Relaxed point defects in ScVO4 (I41/a)

Each is one defect in a periodic cell, named by the atoms that it adds and removes. Nearby atoms may have rearranged, and its site needn't be the most stable one. Unless it was free, the lattice is the bulk crystal's, which may come from another functional.

One interstitial Ti atom (O64Sc16TiV16, charge +4), loosely relaxed in r2SCAN:
97
Lattice="-9.7023 0 0 0 -9.7023 0 -4.8512 -4.8512 10.6206" pbc="T T T"
O -6.036 -6.937 0.409
O -1.238 -6.843 0.433
O -8.674 -5.227 0.44
O -5.884 -2.074 0.438
O -3.621 -0.455 0.433
O -8.522 -0.365 0.412
O -3.572 -5.247 0.644
O -1.28 -2.049 0.644
Ti -2.421 -3.652 0.652
V -7.378 -6.132 1.207
V -7.179 -1.171 1.207
Sc -9.669 -8.501 1.292
Sc -4.891 -8.507 1.293
Sc -5.161 -3.791 1.452
Sc -9.393 -3.51 1.45
V -2.517 -1.045 1.548
V -2.338 -6.256 1.552
O -1.551 -4.645 2.06
O -3.303 -2.651 2.06
O -6.44 -9.695 2.204
O -1.594 -9.493 2.247
O -3.263 -7.512 2.244
O -8.118 -7.313 2.2
O -6.639 -4.932 2.221
O -7.916 -2.374 2.222
O -3.9 -9.924 2.992
O -10.663 -7.075 2.992
O -8.94 -9.6 3.101
O -5.62 -7.406 3.1
O -4.031 -4.931 3.128
O -10.527 -2.367 3.13
O -8.947 -4.691 3.164
O -5.611 -2.613 3.165
V -4.88 -10.995 3.997
V -9.706 -10.849 4.034
Sc -7.28 -8.503 3.96
V -4.851 -6.156 4.029
V -9.679 -6.009 3.999
Sc -2.431 -8.504 4.051
Sc -7.277 -3.651 4.071
Sc -2.427 -3.649 4.064
O -6.128 -10.139 4.81
O -8.432 -6.869 4.81
O -3.611 -11.769 4.892
O -8.47 -11.748 4.868
O -11.024 -10.111 4.902
O -3.533 -6.887 4.896
O -6.084 -5.259 4.869
O -10.944 -5.231 4.897
O -8.511 -9.353 5.679
O -3.674 -9.31 5.742
O -10.889 -7.69 5.735
O -6.049 -7.655 5.679
O -8.42 -4.466 5.739
O -6.135 -2.84 5.741
O -3.542 -4.44 5.785
O -11.012 -2.856 5.781
Sc -7.339 -11.016 6.579
Sc -12.176 -10.948 6.633
V -9.735 -8.599 6.628
V -4.83 -8.405 6.638
Sc -12.086 -6.055 6.634
Sc -7.209 -5.99 6.577
V -9.735 -3.708 6.597
V -4.819 -3.592 6.602
O -8.954 -12.204 7.524
O -4.123 -11.997 7.517
O -10.577 -9.827 7.506
O -5.883 -9.573 7.517
O -8.665 -7.44 7.511
O -3.971 -7.179 7.508
O -10.435 -5.001 7.518
O -5.601 -4.802 7.527
O -8.203 -9.933 8.247
O -6.342 -7.078 8.241
O -11.381 -12.146 8.427
O -6.531 -12.039 8.424
O -13.027 -9.69 8.383
O -11.22 -7.316 8.378
O -8.025 -4.969 8.425
O -12.879 -4.855 8.43
V -7.295 -8.491 8.605
Sc -9.76 -11.038 9.246
Sc -4.899 -10.883 9.244
Sc -9.666 -6.107 9.248
Sc -4.795 -5.967 9.245
V -7.279 -13.354 9.274
V -12.127 -8.502 9.273
V -12.132 -13.349 9.391
O -6.148 -9.146 9.942
O -8.41 -7.85 9.939
O -10.862 -14.25 10.219
O -5.994 -14.125 10.172
O -8.564 -12.582 10.171
O -13.403 -12.453 10.215
O -10.935 -9.383 10.196
O -13.318 -7.62 10.197

One interstitial Ti atom (O64Sc16TiV16, charge +2, atomic moments summing to 1.9 μB), loosely relaxed in r2SCAN:
97
Lattice="-9.7023 0 0 0 -9.7023 0 -4.8512 -4.8512 10.6206" pbc="T T T"
O -6.018 -6.9 0.433
O -1.181 -6.831 0.427
O -8.609 -5.238 0.446
O -5.943 -2.042 0.446
O -3.67 -0.453 0.429
O -8.543 -0.383 0.432
O -3.592 -5.236 0.617
Ti -2.427 -3.651 0.587
O -1.262 -2.047 0.611
Sc -9.69 -8.491 1.296
Sc -4.866 -8.493 1.298
V -7.336 -6.115 1.254
V -7.219 -1.165 1.25
Sc -5.117 -3.748 1.423
Sc -9.437 -3.532 1.424
V -2.313 -6.235 1.541
V -2.529 -1.054 1.53
O -1.548 -4.605 2.078
O -3.299 -2.671 2.074
O -6.451 -9.665 2.201
O -8.113 -7.315 2.203
O -6.592 -4.892 2.24
O -7.96 -2.388 2.24
O -1.571 -9.507 2.255
O -3.292 -7.481 2.258
O -3.926 -9.887 2.997
O -10.638 -7.098 2.997
O -8.915 -9.601 3.105
O -5.65 -7.379 3.105
O -4.03 -4.912 3.137
O -10.523 -2.366 3.134
O -8.924 -4.705 3.152
O -5.627 -2.572 3.152
V -4.871 -10.976 3.999
V -9.698 -10.847 4.026
Sc -7.282 -8.49 3.967
Sc -2.433 -8.492 4.011
V -4.86 -6.136 4.025
V -9.687 -6.005 3.992
Sc -2.426 -3.639 4.015
Sc -7.275 -3.639 4.062
O -6.118 -10.114 4.815
O -8.446 -6.865 4.817
O -3.594 -11.759 4.875
O -8.46 -11.732 4.873
O -10.998 -10.092 4.901
O -3.565 -6.893 4.905
O -10.959 -5.226 4.876
O -6.095 -5.248 4.873
O -8.483 -9.335 5.689
O -3.643 -9.318 5.726
O -10.92 -7.67 5.727
O -6.081 -7.644 5.687
O -8.428 -4.459 5.736
O -6.125 -2.816 5.735
O -3.55 -4.435 5.772
O -11.002 -2.846 5.769
Sc -7.336 -10.979 6.606
Sc -12.15 -10.931 6.635
V -9.726 -8.559 6.606
V -4.833 -8.418 6.599
Sc -12.106 -6.055 6.636
Sc -7.221 -5.998 6.607
V -9.734 -3.695 6.6
V -4.819 -3.583 6.599
O -8.945 -12.189 7.519
O -4.095 -12.002 7.509
O -10.556 -9.787 7.503
O -5.82 -9.586 7.487
O -8.739 -7.39 7.49
O -4.002 -7.198 7.502
O -10.46 -4.98 7.508
O -5.61 -4.789 7.518
O -8.182 -9.961 8.299
O -6.375 -7.015 8.298
O -11.359 -12.109 8.42
O -6.506 -12.044 8.413
O -12.99 -9.71 8.391
O -11.269 -7.275 8.39
O -12.896 -4.876 8.419
O -8.051 -4.937 8.411
V -7.273 -8.491 8.645
V -12.127 -13.344 9.341
V -7.279 -13.342 9.269
Sc -9.724 -10.984 9.263
Sc -4.89 -10.88 9.266
V -12.129 -8.493 9.277
Sc -9.661 -6.109 9.262
Sc -4.831 -5.997 9.261
O -6.058 -9.183 9.963
O -8.491 -7.8 9.966
O -10.868 -14.201 10.195
O -6.007 -14.124 10.167
O -8.553 -12.564 10.167
O -13.391 -12.489 10.193
O -10.913 -9.343 10.193
O -13.343 -7.639 10.193

One interstitial Ti atom (O64Sc16TiV16), loosely relaxed in r2SCAN:
97
Lattice="-9.7023 0 0 0 -9.7023 0 -4.8512 -4.8512 10.6206" pbc="T T T"
O -1.164 -6.848 0.436
O -3.691 -0.432 0.438
O -5.995 -6.891 0.46
O -8.586 -5.248 0.46
Ti -2.427 -3.643 0.549
O -5.97 -2.027 0.46
O -8.562 -0.385 0.458
O -3.608 -5.236 0.6
O -1.245 -2.042 0.598
Sc -9.698 -8.487 1.313
Sc -4.856 -8.494 1.315
V -7.316 -6.11 1.285
V -7.24 -1.165 1.283
Sc -5.086 -3.714 1.41
Sc -9.469 -3.559 1.41
V -2.318 -6.214 1.522
V -2.528 -1.064 1.517
O -1.553 -4.614 2.097
O -3.299 -2.658 2.095
O -6.448 -9.654 2.218
O -8.109 -7.324 2.217
O -1.559 -9.514 2.268
O -3.299 -7.462 2.267
O -6.562 -4.87 2.252
O -7.993 -2.405 2.253
O -3.931 -9.87 3.012
O -10.631 -7.104 3.01
O -8.902 -9.608 3.125
O -5.655 -7.371 3.125
O -4.029 -4.9 3.143
O -10.529 -2.372 3.143
O -8.911 -4.719 3.156
O -5.645 -2.557 3.155
V -4.876 -10.964 4.01
V -9.699 -10.854 4.033
Sc -7.28 -8.489 3.983
Sc -2.43 -8.488 3.998
V -4.856 -6.125 4.03
V -9.681 -6.014 4.011
Sc -2.427 -3.636 3.998
Sc -7.277 -3.639 4.054
O -6.136 -10.109 4.837
O -8.423 -6.873 4.837
O -3.595 -11.759 4.878
O -8.47 -11.743 4.892
O -10.993 -10.086 4.909
O -3.564 -6.889 4.91
O -10.963 -5.214 4.88
O -6.086 -5.24 4.89
O -8.479 -9.336 5.711
O -3.635 -9.321 5.729
O -10.922 -7.655 5.726
O -6.08 -7.643 5.712
O -8.426 -4.472 5.744
O -6.132 -2.807 5.744
O -3.553 -4.436 5.778
O -11.006 -2.837 5.777
Sc -7.332 -10.951 6.635
Sc -12.148 -10.925 6.64
V -9.725 -8.544 6.615
V -4.833 -8.432 6.616
Sc -12.11 -6.053 6.642
Sc -7.223 -6.026 6.637
V -9.73 -3.69 6.597
V -4.827 -3.587 6.601
O -8.943 -12.189 7.522
O -4.085 -12.016 7.509
O -10.558 -9.776 7.516
O -5.807 -9.595 7.495
O -8.747 -7.385 7.495
O -3.997 -7.202 7.516
O -10.47 -4.96 7.511
O -5.615 -4.792 7.523
O -8.176 -9.965 8.343
O -6.379 -7.017 8.343
O -11.356 -12.089 8.431
O -6.497 -12.045 8.414
O -12.988 -9.717 8.393
O -11.269 -7.262 8.392
O -12.902 -4.886 8.43
O -8.06 -4.938 8.415
V -7.28 -8.491 8.772
V -12.128 -13.34 9.334
V -7.279 -13.343 9.269
Sc -9.713 -10.961 9.288
Sc -4.892 -10.876 9.288
V -12.129 -8.491 9.273
Sc -9.663 -6.106 9.288
Sc -4.845 -6.02 9.286
O -5.978 -9.227 9.975
O -8.575 -7.751 9.976
O -10.875 -14.182 10.202
O -6.01 -14.126 10.17
O -8.547 -12.559 10.168
O -13.382 -12.5 10.201
O -10.919 -9.337 10.196
O -13.338 -7.641 10.196

One interstitial Ti atom (O64Sc16TiV16, charge +1, atomic moments summing to 2.8 μB), loosely relaxed in r2SCAN:
97
Lattice="-9.7023 0 0 0 -9.7023 0 -4.8512 -4.8512 10.6206" pbc="T T T"
O -6.01 -6.901 0.441
O -1.133 -6.84 0.434
O -8.595 -5.231 0.447
O -5.959 -2.05 0.447
O -8.552 -0.382 0.441
O -3.726 -0.436 0.43
O -3.614 -5.206 0.577
Ti -2.427 -3.647 0.574
O -1.236 -2.078 0.574
V -7.229 -1.167 1.25
Sc -9.703 -8.458 1.289
Sc -4.858 -8.526 1.292
V -7.328 -6.113 1.253
Sc -5.104 -3.753 1.41
Sc -9.448 -3.526 1.41
V -2.335 -6.247 1.574
V -2.513 -1.035 1.557
O -1.542 -4.586 2.049
O -3.306 -2.69 2.045
O -6.455 -9.673 2.202
O -8.109 -7.307 2.204
O -6.582 -4.89 2.243
O -7.969 -2.391 2.243
O -1.535 -9.487 2.284
O -3.326 -7.495 2.287
O -3.946 -9.871 3.015
O -10.62 -7.112 3.013
O -8.895 -9.602 3.118
O -5.667 -7.379 3.119
O -4.018 -4.928 3.128
O -8.927 -4.704 3.149
O -5.625 -2.576 3.149
O -10.534 -2.352 3.127
V -4.876 -10.976 3.999
V -9.699 -10.838 4.024
Sc -7.282 -8.489 3.968
Sc -2.431 -8.494 4.008
V -4.856 -6.145 4.022
V -9.682 -6.006 3.993
Sc -2.427 -3.638 3.985
Sc -7.276 -3.64 4.052
O -6.129 -10.118 4.818
O -8.435 -6.862 4.82
O -3.592 -11.759 4.869
O -8.467 -11.736 4.87
O -10.994 -10.09 4.912
O -3.566 -6.895 4.914
O -10.962 -5.224 4.868
O -6.085 -5.246 4.87
O -8.486 -9.333 5.693
O -3.642 -9.322 5.731
O -10.919 -7.665 5.732
O -6.077 -7.649 5.692
O -8.429 -4.459 5.732
O -6.123 -2.819 5.732
O -3.546 -4.435 5.767
O -11.007 -2.846 5.765
Sc -7.336 -10.985 6.599
Sc -12.151 -10.934 6.642
V -9.728 -8.554 6.611
V -4.83 -8.425 6.607
Sc -12.106 -6.052 6.644
Sc -7.22 -5.995 6.599
V -9.736 -3.688 6.597
V -4.817 -3.592 6.597
O -8.948 -12.186 7.515
O -4.095 -12.012 7.511
O -10.561 -9.779 7.508
O -5.82 -9.6 7.479
O -8.734 -7.381 7.482
O -3.993 -7.207 7.509
O -10.46 -4.97 7.509
O -5.607 -4.796 7.514
O -8.184 -9.958 8.279
O -6.37 -7.023 8.276
O -11.35 -12.102 8.42
O -6.512 -12.054 8.407
O -12.995 -9.712 8.394
O -11.261 -7.274 8.393
O -12.908 -4.882 8.42
O -8.045 -4.926 8.404
V -7.277 -8.491 8.639
V -12.129 -13.343 9.327
V -7.28 -13.342 9.281
Sc -9.709 -10.965 9.293
Sc -4.914 -10.896 9.301
V -12.128 -8.494 9.27
Sc -9.639 -6.087 9.3
Sc -4.848 -6.02 9.295
O -6.058 -9.194 9.945
O -8.492 -7.786 9.946
O -10.887 -14.201 10.192
O -6.012 -14.137 10.173
O -13.374 -12.485 10.191
O -8.549 -12.547 10.172
O -10.917 -9.345 10.188
O -13.336 -7.638 10.189

One interstitial Ti atom (O64Sc16TiV16, charge +3, atomic moments summing to 0.9 μB), loosely relaxed in r2SCAN:
97
Lattice="-9.7023 0 0 0 -9.7023 0 -4.8512 -4.8512 10.6206" pbc="T T T"
O -6.023 -6.925 0.422
O -1.226 -6.845 0.444
O -8.633 -5.245 0.447
O -5.924 -2.056 0.446
O -3.633 -0.455 0.442
O -8.536 -0.378 0.422
O -3.574 -5.25 0.63
Ti -2.428 -3.651 0.554
O -1.278 -2.049 0.626
V -7.348 -6.128 1.235
V -7.21 -1.176 1.235
Sc -9.673 -8.499 1.293
Sc -4.884 -8.508 1.295
Sc -5.137 -3.759 1.43
Sc -9.422 -3.542 1.43
V -2.338 -6.236 1.542
V -2.513 -1.063 1.534
O -1.568 -4.641 2.063
O -3.285 -2.655 2.059
O -6.452 -9.684 2.203
O -1.598 -9.507 2.248
O -3.26 -7.494 2.249
O -8.107 -7.323 2.204
O -6.608 -4.912 2.231
O -7.949 -2.392 2.233
O -3.914 -9.91 2.991
O -10.648 -7.089 2.993
O -8.937 -9.608 3.104
O -5.622 -7.399 3.104
O -4.03 -4.922 3.126
O -10.526 -2.375 3.126
O -8.94 -4.707 3.155
O -5.616 -2.596 3.153
V -4.876 -10.989 3.999
V -9.7 -10.861 4.032
Sc -7.28 -8.503 3.967
Sc -2.43 -8.503 4.048
V -4.855 -6.142 4.028
V -9.681 -6.015 4.001
Sc -2.427 -3.648 4.038
Sc -7.276 -3.651 4.069
O -6.121 -10.131 4.809
O -8.439 -6.877 4.811
O -3.602 -11.768 4.88
O -8.463 -11.747 4.874
O -11.01 -10.11 4.898
O -3.547 -6.891 4.897
O -6.093 -5.262 4.872
O -10.952 -5.231 4.885
O -8.49 -9.352 5.689
O -3.651 -9.319 5.731
O -10.908 -7.683 5.729
O -6.069 -7.657 5.691
O -8.423 -4.476 5.737
O -6.13 -2.829 5.738
O -3.55 -4.443 5.772
O -11.006 -2.855 5.771
Sc -7.342 -11.001 6.611
Sc -12.158 -10.942 6.633
V -9.724 -8.578 6.615
V -4.832 -8.424 6.618
Sc -12.101 -6.062 6.633
Sc -7.212 -6.005 6.612
V -9.736 -3.713 6.595
V -4.818 -3.588 6.599
O -8.952 -12.211 7.522
O -4.104 -12.001 7.508
O -10.562 -9.809 7.503
O -5.835 -9.599 7.49
O -8.721 -7.408 7.489
O -3.992 -7.194 7.504
O -10.452 -4.997 7.508
O -5.604 -4.795 7.522
O -8.192 -9.977 8.311
O -6.361 -7.03 8.307
O -11.375 -12.135 8.424
O -6.511 -12.052 8.425
O -13.002 -9.703 8.388
O -11.256 -7.297 8.388
O -8.044 -4.953 8.425
O -12.885 -4.866 8.423
V -7.28 -8.502 8.613
Sc -9.745 -11.016 9.24
Sc -4.887 -10.878 9.249
Sc -9.67 -6.123 9.248
Sc -4.813 -5.989 9.239
V -7.279 -13.353 9.276
V -12.129 -8.501 9.282
V -12.131 -13.352 9.371
O -6.064 -9.188 9.966
O -8.491 -7.812 9.966
O -10.858 -14.228 10.206
O -6.003 -14.13 10.179
O -8.556 -12.577 10.177
O -13.403 -12.477 10.207
O -10.921 -9.366 10.2
O -13.335 -7.637 10.202
